Relaxed structures from a DFT study of SiH2F adsorbed on Si-terminated PtSi(011) (axes b < a < c)

They can include metastable forms and reference structures, such as a clean host or a free molecule. Learned potentials proposed many of the starting structures, and made any amorphous part.

A slab (FH2Pt48Si49), relaxed in rev-vdW-DF2 with the first 48 atoms held:
100
Lattice="13.2958 0 0 -5.9615 11.8844 0 0 0 25" pbc="T T F"
Si 6.135 1.099 6
Si 12.101 1.52 6
Si 1.321 4.07 6
Si 7.286 4.491 6
Si -3.494 7.041 6
Si 2.472 7.462 6
Si 4.988 10.012 6
Si -2.342 10.433 6
Pt 3.877 0.831 6.859
Pt 8.06 2.352 6.859
Pt -0.938 3.802 6.859
Pt 3.245 5.323 6.859
Pt 7.544 6.773 6.859
Pt -1.569 8.294 6.859
Pt 2.729 9.744 6.859
Pt 6.912 11.265 6.859
Pt 10.164 0.376 7.21
Pt 1.167 1.826 7.21
Pt 5.35 3.347 7.21
Pt 9.648 4.797 7.21
Pt 0.535 6.318 7.21
Pt 4.834 7.768 7.21
Pt -4.279 9.289 7.21
Pt 0.019 10.739 7.21
Si 7.906 0.108 8.069
Si 10.422 2.658 8.069
Si 3.091 3.079 8.069
Si 5.607 5.629 8.069
Si -1.723 6.051 8.069
Si 0.793 8.601 8.069
Si 6.758 9.022 8.069
Si -4.021 11.572 8.069
Si 4.608 0.151 9.099
Si 7.124 2.701 9.099
Si -0.206 3.122 9.099
Si 2.31 5.672 9.099
Si 8.275 6.093 9.099
Si -2.505 8.643 9.099
Si 3.461 9.065 9.099
Si 5.977 11.615 9.099
Pt 0.567 0.984 9.958
Pt 4.866 2.433 9.958
Pt 9.049 3.955 9.958
Pt 0.051 5.405 9.958
Pt 4.234 6.926 9.958
Pt 8.533 8.376 9.958
Pt -0.58 9.897 9.958
Pt 3.719 11.347 9.958
Pt 6.955 0.471 10.261
Pt 11.178 1.969 10.264
Pt 2.127 3.449 10.266
Pt 6.362 4.943 10.267
Pt -2.673 6.414 10.268
Pt 1.548 7.91 10.264
Pt 5.806 9.386 10.265
Pt -3.268 10.883 10.265
Si 2.836 1.304 11.101
Si 8.947 1.638 11.121
Si -1.965 4.269 11.119
Si 4.122 4.622 11.112
Si 6.514 7.245 11.125
Si -0.681 7.579 11.118
Si 1.699 10.214 11.119
Si 7.795 10.553 11.123
Si -0.417 1.215 12.296
Si 5.541 1.638 12.291
Si 8.056 4.194 12.283
Si 0.741 4.601 12.283
Si 3.244 7.172 12.289
Si 9.207 7.577 12.291
Si -1.569 10.122 12.28
Si 4.395 10.558 12.291
Pt 10.548 0.985 13.044
Pt 5.724 3.951 13.031
Pt 10.041 5.39 13.047
Pt 0.919 6.912 13.042
Pt -3.896 9.882 13.036
Pt 1.558 2.414 13.092
Pt 5.221 8.375 13.054
Pt 0.399 11.34 13.052
Pt 3.576 0.411 13.169
Pt 7.843 1.901 13.204
Pt -1.213 3.396 13.195
Pt 3.035 4.888 13.215
Pt 7.251 6.361 13.2
Pt -1.781 7.833 13.2
Pt 2.432 9.339 13.196
Pt 6.7 10.809 13.209
Si 3.824 2.725 14.103
Si 1.31 0.16 14.157
Si 9.793 3.14 14.154
Si -0.983 5.683 14.168
Si 4.971 6.11 14.152
Si 7.494 8.655 14.174
Si 0.156 9.074 14.163
Si 2.674 11.63 14.161
Si 4.356 2.291 16.346
H 5.577 1.443 16.451
H 3.191 1.642 17.017
F 4.658 3.693 17.096

A slab (FH2Pt48Si49), relaxed in rev-vdW-DF2 with the first 48 atoms held:
100
Lattice="13.2958 0 0 -5.9615 11.8844 0 0 0 25" pbc="T T F"
Si 6.135 1.099 6
Si 12.101 1.52 6
Si 1.321 4.07 6
Si 7.286 4.491 6
Si -3.494 7.041 6
Si 2.472 7.462 6
Si 4.988 10.012 6
Si -2.342 10.433 6
Pt 3.877 0.831 6.859
Pt 8.06 2.352 6.859
Pt -0.938 3.802 6.859
Pt 3.245 5.323 6.859
Pt 7.544 6.773 6.859
Pt -1.569 8.294 6.859
Pt 2.729 9.744 6.859
Pt 6.912 11.265 6.859
Pt 10.164 0.376 7.21
Pt 1.167 1.826 7.21
Pt 5.35 3.347 7.21
Pt 9.648 4.797 7.21
Pt 0.535 6.318 7.21
Pt 4.834 7.768 7.21
Pt -4.279 9.289 7.21
Pt 0.019 10.739 7.21
Si 7.906 0.108 8.069
Si 10.422 2.658 8.069
Si 3.091 3.079 8.069
Si 5.607 5.629 8.069
Si -1.723 6.051 8.069
Si 0.793 8.601 8.069
Si 6.758 9.022 8.069
Si -4.021 11.572 8.069
Si 4.608 0.151 9.099
Si 7.124 2.701 9.099
Si -0.206 3.122 9.099
Si 2.31 5.672 9.099
Si 8.275 6.093 9.099
Si -2.505 8.643 9.099
Si 3.461 9.065 9.099
Si 5.977 11.615 9.099
Pt 0.567 0.984 9.958
Pt 4.866 2.433 9.958
Pt 9.049 3.955 9.958
Pt 0.051 5.405 9.958
Pt 4.234 6.926 9.958
Pt 8.533 8.376 9.958
Pt -0.58 9.897 9.958
Pt 3.719 11.347 9.958
Pt 6.941 0.478 10.266
Pt 11.176 1.972 10.267
Pt 2.141 3.443 10.268
Pt 6.363 4.939 10.264
Pt -2.676 6.414 10.265
Pt 1.546 7.912 10.265
Pt 5.808 9.384 10.261
Pt -3.265 10.882 10.264
Si 2.849 1.298 11.119
Si 8.936 1.651 11.112
Si -1.968 4.274 11.125
Si 4.134 4.608 11.118
Si 6.513 7.243 11.119
Si -0.687 7.582 11.123
Si 1.689 10.217 11.101
Si 7.8 10.551 11.121
Si -0.426 1.223 12.283
Si 5.556 1.63 12.283
Si 8.059 4.201 12.289
Si 0.725 4.605 12.291
Si 3.246 7.151 12.28
Si 9.209 7.587 12.291
Si -1.564 10.129 12.296
Si 4.394 10.552 12.291
Pt 10.538 0.98 13.031
Pt 1.56 2.419 13.047
Pt 5.733 3.941 13.041
Pt 0.918 6.911 13.036
Pt -3.895 9.898 13.044
Pt 10.036 5.404 13.054
Pt 5.213 8.368 13.052
Pt 0.411 11.327 13.091
Pt 3.601 0.425 13.195
Pt 7.849 1.916 13.215
Pt -1.231 3.39 13.2
Pt 3.033 4.862 13.2
Pt 7.246 6.368 13.196
Pt -1.782 7.838 13.209
Pt 2.429 9.324 13.17
Pt 6.695 10.815 13.204
Si 2.677 11.638 14.104
Si 1.311 0.169 14.154
Si 3.832 2.712 14.168
Si 9.785 3.139 14.152
Si -0.988 5.683 14.173
Si 4.971 6.103 14.163
Si 7.488 8.659 14.161
Si 0.163 9.073 14.157
Si 3.205 11.202 16.348
H 4.421 10.346 16.451
H 2.035 10.562 17.019
F 9.476 0.716 17.1

A slab (FH2Pt48Si49), relaxed in rev-vdW-DF2 with the first 48 atoms held:
100
Lattice="13.2958 0 0 -5.9615 11.8844 0 0 0 25" pbc="T T F"
Si 6.135 1.099 6
Si 12.101 1.52 6
Si 1.321 4.07 6
Si 7.286 4.491 6
Si -3.494 7.041 6
Si 2.472 7.462 6
Si 4.988 10.012 6
Si -2.342 10.433 6
Pt 3.877 0.831 6.859
Pt 8.06 2.352 6.859
Pt -0.938 3.802 6.859
Pt 3.245 5.323 6.859
Pt 7.544 6.773 6.859
Pt -1.569 8.294 6.859
Pt 2.729 9.744 6.859
Pt 6.912 11.265 6.859
Pt 10.164 0.376 7.21
Pt 1.167 1.826 7.21
Pt 5.35 3.347 7.21
Pt 9.648 4.797 7.21
Pt 0.535 6.318 7.21
Pt 4.834 7.768 7.21
Pt -4.279 9.289 7.21
Pt 0.019 10.739 7.21
Si 7.906 0.108 8.069
Si 10.422 2.658 8.069
Si 3.091 3.079 8.069
Si 5.607 5.629 8.069
Si -1.723 6.051 8.069
Si 0.793 8.601 8.069
Si 6.758 9.022 8.069
Si -4.021 11.572 8.069
Si 4.608 0.151 9.099
Si 7.124 2.701 9.099
Si -0.206 3.122 9.099
Si 2.31 5.672 9.099
Si 8.275 6.093 9.099
Si -2.505 8.643 9.099
Si 3.461 9.065 9.099
Si 5.977 11.615 9.099
Pt 0.567 0.984 9.958
Pt 4.866 2.433 9.958
Pt 9.049 3.955 9.958
Pt 0.051 5.405 9.958
Pt 4.234 6.926 9.958
Pt 8.533 8.376 9.958
Pt -0.58 9.897 9.958
Pt 3.719 11.347 9.958
Pt 6.953 0.475 10.27
Pt 11.174 1.971 10.265
Pt 2.136 3.446 10.264
Pt 6.358 4.943 10.268
Pt -2.677 6.415 10.265
Pt 1.556 7.903 10.268
Pt 5.803 9.387 10.264
Pt -3.271 10.885 10.261
Si 2.841 1.304 11.122
Si 8.943 1.644 11.126
Si -1.97 4.272 11.123
Si 4.123 4.614 11.12
Si 6.506 7.246 11.118
Si -0.68 7.575 11.099
Si 1.71 10.213 11.111
Si 7.794 10.555 11.118
Si -0.44 1.235 12.291
Si 5.525 1.654 12.284
Si 8.033 4.2 12.292
Si 0.701 4.63 12.296
Si 3.206 7.182 12.283
Si 9.179 7.593 12.28
Si -1.592 10.146 12.29
Si 4.383 10.573 12.288
Pt 1.54 2.442 13.045
Pt 5.704 3.966 13.047
Pt 10.009 5.406 13.036
Pt 5.194 8.377 13.04
Pt 0.391 11.347 13.036
Pt 10.532 0.994 13.052
Pt 0.885 6.931 13.102
Pt -3.911 9.898 13.05
Pt 3.572 0.436 13.205
Pt 7.823 1.907 13.201
Pt -1.249 3.406 13.209
Pt 3.006 4.897 13.196
Pt 7.228 6.377 13.201
Pt -1.807 7.838 13.166
Pt 2.435 9.36 13.21
Pt 6.685 10.818 13.195
Si 0.149 9.098 14.104
Si 1.289 0.176 14.161
Si 3.804 2.735 14.155
Si 9.765 3.15 14.174
Si -1.019 5.697 14.156
Si 4.948 6.129 14.167
Si 7.469 8.666 14.161
Si 2.661 11.639 14.153
Si -0.409 9.554 16.337
H -1.708 10.279 16.424
H 0.692 10.344 16.964
F -0.559 8.163 17.15

A slab (FH2Pt48Si49), relaxed in rev-vdW-DF2 with the first 48 atoms held:
100
Lattice="13.2958 0 0 -5.9615 11.8844 0 0 0 25" pbc="T T F"
Si 6.135 1.099 6
Si 12.101 1.52 6
Si 1.321 4.07 6
Si 7.286 4.491 6
Si -3.494 7.041 6
Si 2.472 7.462 6
Si 4.988 10.012 6
Si -2.342 10.433 6
Pt 3.877 0.831 6.859
Pt 8.06 2.352 6.859
Pt -0.938 3.802 6.859
Pt 3.245 5.323 6.859
Pt 7.544 6.773 6.859
Pt -1.569 8.294 6.859
Pt 2.729 9.744 6.859
Pt 6.912 11.265 6.859
Pt 10.164 0.376 7.21
Pt 1.167 1.826 7.21
Pt 5.35 3.347 7.21
Pt 9.648 4.797 7.21
Pt 0.535 6.318 7.21
Pt 4.834 7.768 7.21
Pt -4.279 9.289 7.21
Pt 0.019 10.739 7.21
Si 7.906 0.108 8.069
Si 10.422 2.658 8.069
Si 3.091 3.079 8.069
Si 5.607 5.629 8.069
Si -1.723 6.051 8.069
Si 0.793 8.601 8.069
Si 6.758 9.022 8.069
Si -4.021 11.572 8.069
Si 4.608 0.151 9.099
Si 7.124 2.701 9.099
Si -0.206 3.122 9.099
Si 2.31 5.672 9.099
Si 8.275 6.093 9.099
Si -2.505 8.643 9.099
Si 3.461 9.065 9.099
Si 5.977 11.615 9.099
Pt 0.567 0.984 9.958
Pt 4.866 2.433 9.958
Pt 9.049 3.955 9.958
Pt 0.051 5.405 9.958
Pt 4.234 6.926 9.958
Pt 8.533 8.376 9.958
Pt -0.58 9.897 9.958
Pt 3.719 11.347 9.958
Pt 6.94 0.478 10.268
Pt 11.177 1.972 10.27
Pt 2.141 3.443 10.268
Pt 6.362 4.939 10.264
Pt -2.675 6.415 10.265
Pt 1.546 7.911 10.265
Pt 5.808 9.385 10.261
Pt -3.265 10.882 10.264
Si 2.849 1.298 11.12
Si 8.936 1.651 11.111
Si -1.967 4.274 11.126
Si 4.133 4.608 11.118
Si 6.513 7.243 11.118
Si -0.686 7.582 11.123
Si 1.688 10.217 11.099
Si 7.799 10.552 11.121
Si -0.425 1.224 12.283
Si 5.556 1.63 12.283
Si 8.059 4.202 12.288
Si 0.726 4.607 12.292
Si 3.245 7.153 12.28
Si 9.209 7.588 12.291
Si -1.564 10.13 12.296
Si 4.395 10.554 12.289
Pt 10.541 0.981 13.036
Pt 1.561 2.42 13.047
Pt 5.733 3.942 13.04
Pt 0.918 6.914 13.036
Pt -3.895 9.899 13.044
Pt 10.036 5.404 13.052
Pt 5.213 8.37 13.05
Pt 0.41 11.327 13.101
Pt 3.603 0.426 13.196
Pt 7.848 1.917 13.21
Pt -1.229 3.391 13.201
Pt 3.033 4.863 13.201
Pt 7.246 6.369 13.195
Pt -1.783 7.839 13.209
Pt 2.428 9.327 13.166
Pt 6.696 10.816 13.205
Si 2.678 11.641 14.104
Si 1.313 0.17 14.155
Si 3.833 2.714 14.167
Si 9.784 3.14 14.153
Si -0.989 5.684 14.174
Si 4.971 6.105 14.161
Si 7.488 8.659 14.161
Si 0.161 9.072 14.156
Si 3.341 11.342 16.335
H 4.573 10.506 16.415
H 9.517 0.793 16.967
F 2.167 10.583 17.149

A slab (FH2Pt48Si49), relaxed in rev-vdW-DF2 with the first 48 atoms held:
100
Lattice="13.2958 0 0 -5.9615 11.8844 0 0 0 25" pbc="T T F"
Si 6.135 1.099 6
Si 12.101 1.52 6
Si 1.321 4.07 6
Si 7.286 4.491 6
Si -3.494 7.041 6
Si 2.472 7.462 6
Si 4.988 10.012 6
Si -2.342 10.433 6
Pt 3.877 0.831 6.859
Pt 8.06 2.352 6.859
Pt -0.938 3.802 6.859
Pt 3.245 5.323 6.859
Pt 7.544 6.773 6.859
Pt -1.569 8.294 6.859
Pt 2.729 9.744 6.859
Pt 6.912 11.265 6.859
Pt 10.164 0.376 7.21
Pt 1.167 1.826 7.21
Pt 5.35 3.347 7.21
Pt 9.648 4.797 7.21
Pt 0.535 6.318 7.21
Pt 4.834 7.768 7.21
Pt -4.279 9.289 7.21
Pt 0.019 10.739 7.21
Si 7.906 0.108 8.069
Si 10.422 2.658 8.069
Si 3.091 3.079 8.069
Si 5.607 5.629 8.069
Si -1.723 6.051 8.069
Si 0.793 8.601 8.069
Si 6.758 9.022 8.069
Si -4.021 11.572 8.069
Si 4.608 0.151 9.099
Si 7.124 2.701 9.099
Si -0.206 3.122 9.099
Si 2.31 5.672 9.099
Si 8.275 6.093 9.099
Si -2.505 8.643 9.099
Si 3.461 9.065 9.099
Si 5.977 11.615 9.099
Pt 0.567 0.984 9.958
Pt 4.866 2.433 9.958
Pt 9.049 3.955 9.958
Pt 0.051 5.405 9.958
Pt 4.234 6.926 9.958
Pt 8.533 8.376 9.958
Pt -0.58 9.897 9.958
Pt 3.719 11.347 9.958
Pt 6.955 0.471 10.26
Pt 11.178 1.969 10.264
Pt 2.127 3.449 10.268
Pt 6.362 4.944 10.267
Pt -2.673 6.414 10.268
Pt 1.548 7.91 10.264
Pt 5.806 9.386 10.265
Pt -3.268 10.882 10.264
Si 2.836 1.303 11.1
Si 8.947 1.638 11.121
Si -1.965 4.269 11.119
Si 4.121 4.622 11.113
Si 6.514 7.245 11.125
Si -0.681 7.579 11.118
Si 1.699 10.213 11.12
Si 7.795 10.553 11.122
Si -0.416 1.215 12.297
Si 5.543 1.638 12.29
Si 8.057 4.194 12.282
Si 0.742 4.601 12.283
Si 3.245 7.172 12.29
Si 9.207 7.578 12.291
Si -1.569 10.123 12.279
Si 4.395 10.558 12.292
Pt 10.548 0.984 13.046
Pt 5.725 3.952 13.025
Pt 10.042 5.39 13.047
Pt 0.919 6.912 13.041
Pt -3.896 9.883 13.035
Pt 0.4 11.339 13.049
Pt 1.557 2.414 13.098
Pt 5.223 8.373 13.053
Pt 3.576 0.414 13.167
Pt 7.844 1.901 13.203
Pt -1.212 3.396 13.195
Pt 3.033 4.887 13.217
Pt 7.252 6.361 13.2
Pt -1.781 7.833 13.201
Pt 2.433 9.339 13.197
Pt 6.699 10.808 13.208
Si 3.826 2.727 14.103
Si 1.308 0.158 14.156
Si 9.794 3.14 14.154
Si -0.982 5.684 14.167
Si 4.971 6.109 14.152
Si 7.494 8.654 14.175
Si 0.156 9.075 14.16
Si 2.672 11.63 14.163
Si 4.361 2.402 16.364
F 5.632 1.41 16.497
H 4.734 3.706 16.988
H 3.213 1.769 17.079
